Relaxed crystal structures

Sr2CrRuO6 (I4/m), relaxed in r2SCAN+U:
{"group": "I4/m", "cell": {"a": 5.486, "c": 7.819}, "sites": [["Sr", "4d", 0, 0.5, 0.25], ["Cr", "2a", 0, 0, 0], ["Ru", "2b", 0, 0, 0.5], ["O", "4e", 0, 0, 0.2509], ["O", "8h", 0.277, 0.2246, 0]]}
